Monoclinic AgZn2AlSe3S from first principles

AgZn2AlSe3S was modelled from AgZn2AlSe4 (I-42m; itself a constructed crystal) by replacing 25% of the Se by S in an ordered pattern.

Method
The geometry is from r2SCAN (our DFT code, 500 eV cutoff) under symmetry constraints. Single-point runs followed with G0W0@r2SCAN (VASP). Values from PBEsol (our DFT code) follow a separate relaxation.

Computing times, on virtual CPUs of a shared AMD EPYC server
Method | k-points | One run
r2SCAN (our DFT code) | 6×6×6 | 2.2 min on 1 CPU
PBEsol (our DFT code) | 6×6×6 | 76 s on 1 CPU
HSE06 (VASP) | 3×3×3 | not given
DD-RSH-CAM (VASP) | 3×3×3 | not given
G0W0@r2SCAN (VASP) | 3×3×3 | not given
evGW0@PBEsol (VASP) | 3×3×3 | not given
One run is the wall time to compute the 8-atom cell from scratch, at fixed geometry with those k-points, plus any analysis of its bands, orbitals and charges, which differs between methods. One run of DD-RSH-CAM (VASP) leaves out the run for its permittivity.

The G0W0@r2SCAN gap is rough, as its basis and k-mesh aren't fully converged. The formation energy's elemental references include the S8 molecule.

Structure
data_AgZn2AlSe3S
_symmetry_space_group_name_H-M 'Cm'
_symmetry_Int_Tables_number 8
_cell_length_a 8.139
_cell_length_b 8.102
_cell_length_c 6.822
_cell_angle_alpha 90
_cell_angle_beta 125.87
_cell_angle_gamma 90
loop_
_atom_site_label
_atom_site_fract_x
_atom_site_fract_y
_atom_site_fract_z
Al1 0.4947 0 0.0042
Zn1 0.4945 0.2436 0.493
S1 0.4021 0 0.2601
Se1 0.367 0.2345 0.742
Se2 0.8577 0 0.2522
Ag1 0.0223 0 0.0136

Properties
Method | Band gap (eV) | Formation energy (eV/atom) | Volume per atom (Å³) | Mean static permittivity
r2SCAN | 1.84 | −0.823 | 22.78 | 9.0
G0W0@r2SCAN | 2.61 | n/a | n/a | n/a
PBEsol | 1.23 | −0.654 | 22.33 | n/a

In r2SCAN the gap is direct; the valence edge is mainly Se p; the conduction edge is mainly Zn s and Se s. The self-consistent evGW0@PBEsol in the program VASP gives a band gap of 2.50 eV.

Stability
At 0 K, r2SCAN finds no imaginary vibration at the zone centre. Its r2SCAN energy of mixing from AgZn2AlSe4 and AgZn2AlS4 in the I-42m structure is +4 meV/atom.